Relaxed surfaces of Hf4N3 (C2/m)

Miller indices refer to the conventional cell with roughly a = 10.6 Å, b = 3.2 Å, c = 5.5 Å, beta = 100.0°. A slab's termination, or an adsorbate's site, needn't be the most stable one. Unless it was free, the lattice is the bulk crystal's, which may come from another functional.

A (310) slab (20 Hf and 15 N atoms), relaxed in r2SCAN:
35
Lattice="5.5174 0 0 -1.0066 7.1029 0 0 0 26.2761" pbc="T T F"
Hf 0.205 2.747 7.595
N 1.118 0.882 7.831
Hf 0.821 5.961 8.233
N 1.762 3.863 8.386
Hf 2.778 1.793 8.816
N 2.589 6.803 9.012
Hf 3.504 4.852 9.272
Hf -0.045 0.726 9.77
N -0.081 5.79 10.151
Hf 0.826 3.696 10.495
N 1.778 1.662 10.791
Hf 1.687 6.744 11.107
N 2.613 4.696 11.346
Hf 3.543 2.69 11.705
Hf 4.487 5.621 12.175
N -0.1 3.614 12.546
Hf 0.818 1.561 12.84
N 0.746 6.614 13.138
Hf 1.68 4.563 13.436
N 2.598 2.51 13.73
Hf 3.528 0.504 14.101
Hf 4.472 3.435 14.571
N -0.115 1.428 14.93
Hf -0.196 6.484 15.169
N 0.719 4.462 15.485
Hf 1.672 2.429 15.781
N 2.578 0.335 16.125
Hf 2.543 5.399 16.506
Hf 4.511 1.273 17.004
N 4.419 6.425 17.264
Hf -0.281 4.331 17.46
N 0.735 2.262 17.89
Hf 1.677 0.164 18.043
N 1.38 5.243 18.445
Hf 2.292 3.378 18.681

A (20-3) slab (24 Hf and 18 N atoms), relaxed in r2SCAN:
42
Lattice="3.2049 0 0 1.6025 15.8842 0 0 0 27.1706" pbc="T T F"
Hf 1.602 11.885 7.595
Hf 3.205 9.211 8.122
N 3.205 13.101 8.579
N 1.602 10.425 9.058
Hf 1.602 1.112 9.434
N 3.205 7.781 9.604
Hf 1.602 14.234 9.642
Hf 3.205 11.531 10.236
N 3.205 2.254 10.41
Hf 1.602 8.846 10.653
N 3.205 15.435 10.806
Hf 3.205 6.246 11.054
N 1.602 12.756 11.246
Hf 1.602 3.399 11.507
Hf 3.205 0.64 12.064
N 1.602 7.263 12.265
Hf 3.205 13.836 12.384
N 3.205 4.554 12.632
Hf 1.602 11.229 12.959
N 1.602 1.872 13.072
Hf 3.205 8.45 13.422
Hf 1.602 5.699 13.748
N 3.205 12.277 14.099
Hf 3.205 2.92 14.211
N 1.602 9.595 14.539
Hf 1.602 0.313 14.787
N 3.205 6.886 14.906
Hf 1.602 13.509 15.107
Hf 3.205 10.75 15.664
N 3.205 1.393 15.924
Hf 1.602 7.903 16.117
N 3.205 14.598 16.365
Hf 3.205 5.303 16.517
N 1.602 11.895 16.76
Hf 1.602 2.618 16.935
Hf 1.602 15.8 17.528
N 1.602 6.368 17.567
Hf 3.205 13.037 17.737
N 3.205 3.724 18.112
N 1.602 1.048 18.592
Hf 1.602 4.938 19.048
Hf 3.205 2.264 19.575

A (31-3) slab (28 Hf and 21 N atoms), relaxed in r2SCAN:
49
Lattice="7.1739 0 0 0.0433 8.4141 0 0 0 26.398" pbc="T T F"
Hf 2.902 5.862 7.688
N 0.858 5.336 7.967
Hf 5.938 4.881 8.323
N 3.66 4.166 8.524
Hf 4.97 7.772 9.042
Hf 1.504 3.621 9.15
N 6.535 3.047 9.297
N 2.926 7.114 9.387
Hf 4.47 2.496 9.633
Hf 0.798 6.651 9.761
N 5.778 6.047 10.108
Hf 7.075 1.262 10.506
Hf 3.657 5.321 10.601
N 4.966 0.644 10.892
N 1.438 4.861 10.889
Hf 2.843 0.007 11.207
Hf 6.483 4.239 11.299
N 0.755 7.88 11.654
Hf 5.754 7.269 11.996
Hf 2.084 3.045 12.111
N 3.584 6.712 12.38
N 7.142 2.416 12.48
Hf 4.99 1.837 12.832
Hf 1.484 6.026 12.76
N 2.834 1.253 13.199
Hf 0.679 0.669 13.566
Hf 4.229 4.895 13.638
N 5.701 0.09 13.918
N 2.128 4.208 14.018
Hf 3.629 7.876 14.287
Hf 7.132 3.652 14.402
N 4.957 3.041 14.744
Hf 6.403 6.682 15.099
Hf 2.826 2.499 15.191
N 0.703 1.863 15.506
N 4.274 6.059 15.509
Hf 2.055 5.599 15.797
Hf 5.768 1.244 15.892
N 7.108 4.873 16.29
Hf 4.914 4.27 16.637
Hf 1.199 0.01 16.765
N 2.786 3.806 17.011
N 6.351 7.873 17.101
Hf 4.209 7.299 17.248
Hf 0.742 3.148 17.356
N 2.053 6.754 17.874
Hf 6.949 6.039 18.075
N 4.854 5.584 18.431
Hf 2.81 5.058 18.71

A (31-2) slab (24 Hf and 18 N atoms), relaxed in r2SCAN:
42
Lattice="7.0892 0 0 2.1295 6.8506 0 0 0 25.8538" pbc="T T F"
Hf 2.933 1.964 7.593
N 5.123 6.716 7.769
Hf 4.969 4.564 8.043
N 4.979 2.2 8.097
N 7.043 4.569 8.585
Hf 7.1 6.804 8.56
Hf 7.038 2.421 8.788
Hf 2.038 4.512 9.364
N 2.139 2.301 9.558
Hf 2.083 0.092 9.83
N 4.224 4.693 10.023
Hf 4.255 2.431 10.329
N 4.21 0.141 10.538
Hf 6.376 4.73 10.785
Hf 6.355 0.17 11.292
N 8.51 4.792 11.539
Hf 1.401 2.54 11.708
N 1.377 0.297 11.991
Hf 3.51 4.884 12.18
N 3.476 2.62 12.437
Hf 3.535 0.402 12.622
Hf 5.616 2.645 13.232
N 5.676 0.426 13.417
Hf 7.77 5.013 13.673
N 7.774 2.749 13.863
Hf 0.661 0.506 14.146
N 2.771 5.105 14.315
Hf 2.796 2.876 14.561
Hf 4.905 5.167 15.069
N 4.941 2.906 15.316
Hf 4.896 0.615 15.525
N 7.057 5.204 15.831
Hf 7.068 2.955 16.024
N 7.012 0.745 16.296
Hf 2.154 5.385 16.49
Hf 2.113 0.626 17.066
Hf 4.181 3.093 17.294
N 4.238 5.328 17.269
N 4.172 0.847 17.756
Hf 6.312 5.333 17.81
N 6.158 3.181 18.085
Hf 6.218 1.082 18.261

A (10-1) slab (16 Hf and 12 N atoms), relaxed in r2SCAN:
28
Lattice="3.2049 0 0 0 11.0292 0 0 0 25.455" pbc="T T F"
Hf 1.602 0.82 7.62
Hf 0 9.129 7.703
N 0 1.862 8.784
N 1.602 10.165 8.814
N 0 7.471 8.927
Hf 1.602 2.822 10.032
Hf 0 5.71 10.092
Hf 1.602 8.346 10.14
Hf 0 0.038 10.166
N 1.602 1.09 11.363
N 0 3.762 11.356
N 1.602 6.5 11.453
Hf 1.602 4.707 12.649
Hf 0 1.898 12.664
Hf 0 7.455 12.806
Hf 1.602 10.263 12.791
N 0 5.662 14.002
N 0 0.042 14.092
N 1.602 8.399 14.099
Hf 1.602 1.094 15.289
Hf 0 3.816 15.315
Hf 1.602 6.451 15.363
Hf 0 9.34 15.423
N 1.602 4.69 16.528
N 0 1.997 16.641
N 1.602 10.299 16.671
Hf 0 0.312 17.835
Hf 1.602 3.033 17.752

A (51-2) slab (28 Hf and 21 N atoms), relaxed in r2SCAN:
49
Lattice="7.0892 0 0 -2.0618 8.2023 0 0 0 25.7312" pbc="T T F"
N 2.104 6.619 7.721
Hf 0.095 7.262 7.654
N -0.665 5.353 8.023
Hf 4.194 6.058 8.036
Hf 1.473 4.702 8.381
N 3.603 4.025 8.462
Hf 5.658 3.438 8.81
N 4.992 1.371 9.233
Hf 2.933 2.025 9.181
Hf -0.032 0.612 9.455
N 0.04 8.163 9.601
Hf 2.211 7.517 9.76
N 4.323 6.747 10.089
Hf -0.662 6.092 10.306
Hf 3.552 4.686 10.728
N 5.652 3.998 10.886
Hf 0.718 3.264 11.128
N 2.848 2.608 11.296
Hf 4.984 1.927 11.468
N 0.031 1.216 11.661
Hf 2.124 0.539 11.813
Hf 4.302 7.38 12.256
N -0.707 6.696 12.452
Hf 1.426 5.973 12.731
N 3.566 5.302 12.866
Hf 5.707 4.631 13.001
N 0.751 3.908 13.279
Hf 2.831 3.224 13.475
Hf -0.018 1.863 13.918
N 2.074 1.187 14.07
Hf 4.21 0.475 14.263
N 4.285 7.996 14.435
Hf -0.674 7.341 14.603
N 1.481 6.607 14.845
Hf 3.581 5.918 15.003
Hf 0.706 4.513 15.425
N 2.81 3.858 15.642
Hf 4.922 3.087 15.971
N 0.004 2.442 16.13
Hf 2.137 1.791 16.277
N 4.203 1.031 16.498
Hf 6.261 0.377 16.55
Hf 1.475 7.167 16.921
Hf -1.429 5.903 17.35
N 3.53 6.58 17.269
Hf 2.939 4.546 17.695
N 0.709 5.252 17.709
N 5.029 3.985 18.011
Hf -0.051 3.342 18.077

A (11-1) slab (32 Hf and 24 N atoms), relaxed in r2SCAN:
56
Lattice="5.5608 0 0 -1.7161 12.1685 0 0 0 25.9315" pbc="T T F"
N 4.016 10.452 7.717
Hf -0.81 8.64 8.206
Hf 2.883 2.484 8.291
Hf 0.048 11.586 8.311
Hf 3.78 5.562 8.379
N 3.677 0.599 8.838
N 4.65 3.633 8.792
N 1.004 9.704 8.831
N 0.016 6.636 8.857
Hf 2.828 10.843 9.402
Hf -0.073 1.702 9.546
Hf 0.899 4.731 9.525
Hf 1.794 7.73 9.539
N 2.792 5.855 10.245
N -0.837 11.911 10.207
Hf 3.721 3.895 10.9
Hf 0.108 9.977 10.933
Hf 2.757 0.862 10.956
Hf -0.907 6.961 10.962
N 4.623 1.935 11.614
N 0.002 5.039 11.586
N 0.983 8.026 11.609
N 1.94 11.113 11.555
Hf 5.512 0.034 12.254
Hf 0.841 3.064 12.302
Hf 1.868 6.13 12.257
Hf 2.77 9.162 12.312
N 1.816 1.144 12.956
N 3.726 7.234 12.976
Hf 4.7 5.314 13.629
Hf 1.055 11.385 13.619
Hf 3.674 2.249 13.674
Hf 0.03 8.345 13.678
N 4.558 0.352 14.322
N -0.022 3.339 14.345
N 0.919 6.443 14.318
N 1.886 9.434 14.377
Hf 0.888 1.418 14.969
Hf 1.82 4.484 15.032
Hf 2.784 7.517 14.975
Hf 3.717 10.57 14.999
N 2.75 2.524 15.686
N -0.899 8.636 15.724
Hf 3.748 0.648 16.393
Hf 4.642 3.648 16.406
Hf 0.054 6.677 16.385
Hf 0.998 9.704 16.529
N -0.035 1.742 17.075
N 0.892 4.746 17.139
N 1.864 7.78 17.094
N 2.821 10.843 17.1
Hf 1.761 2.817 17.552
Hf 2.658 5.895 17.641
Hf 3.777 8.961 17.62
Hf -0.926 11.907 17.726
N -0.191 10.095 18.214

A (11-1) slab (16 Hf and 12 N atoms), relaxed in r2SCAN with the first 11 atoms held:
28
Lattice="5.5608 0 0 1.9223 6.0843 0 0 0 25.2751" pbc="T T F"
Hf 2.749 0.855 10.918
Hf 3.763 3.919 10.889
N 4.604 1.941 11.616
N 5.575 5.041 11.583
Hf 5.507 0.043 12.28
Hf 6.415 3.063 12.309
N 1.81 1.147 12.966
Hf 4.687 5.315 13.622
Hf 3.673 2.251 13.651
N 4.576 0.353 14.316
N 5.527 3.338 14.349
N 2.124 4.362 7.71
Hf 2.877 2.541 8.172
Hf 3.721 5.508 8.287
N 3.702 0.567 8.842
N 4.673 3.618 8.81
Hf 6.497 4.731 9.399
Hf 5.452 1.672 9.576
N 2.804 5.834 10.189
Hf 0.883 1.427 14.979
Hf 1.821 4.483 15.028
N 2.756 2.528 15.671
Hf 3.719 0.62 16.406
Hf 4.653 3.623 16.417
N 5.519 1.718 17.101
N 6.463 4.746 17.134
Hf 1.794 2.826 17.548
Hf 2.707 5.878 17.617
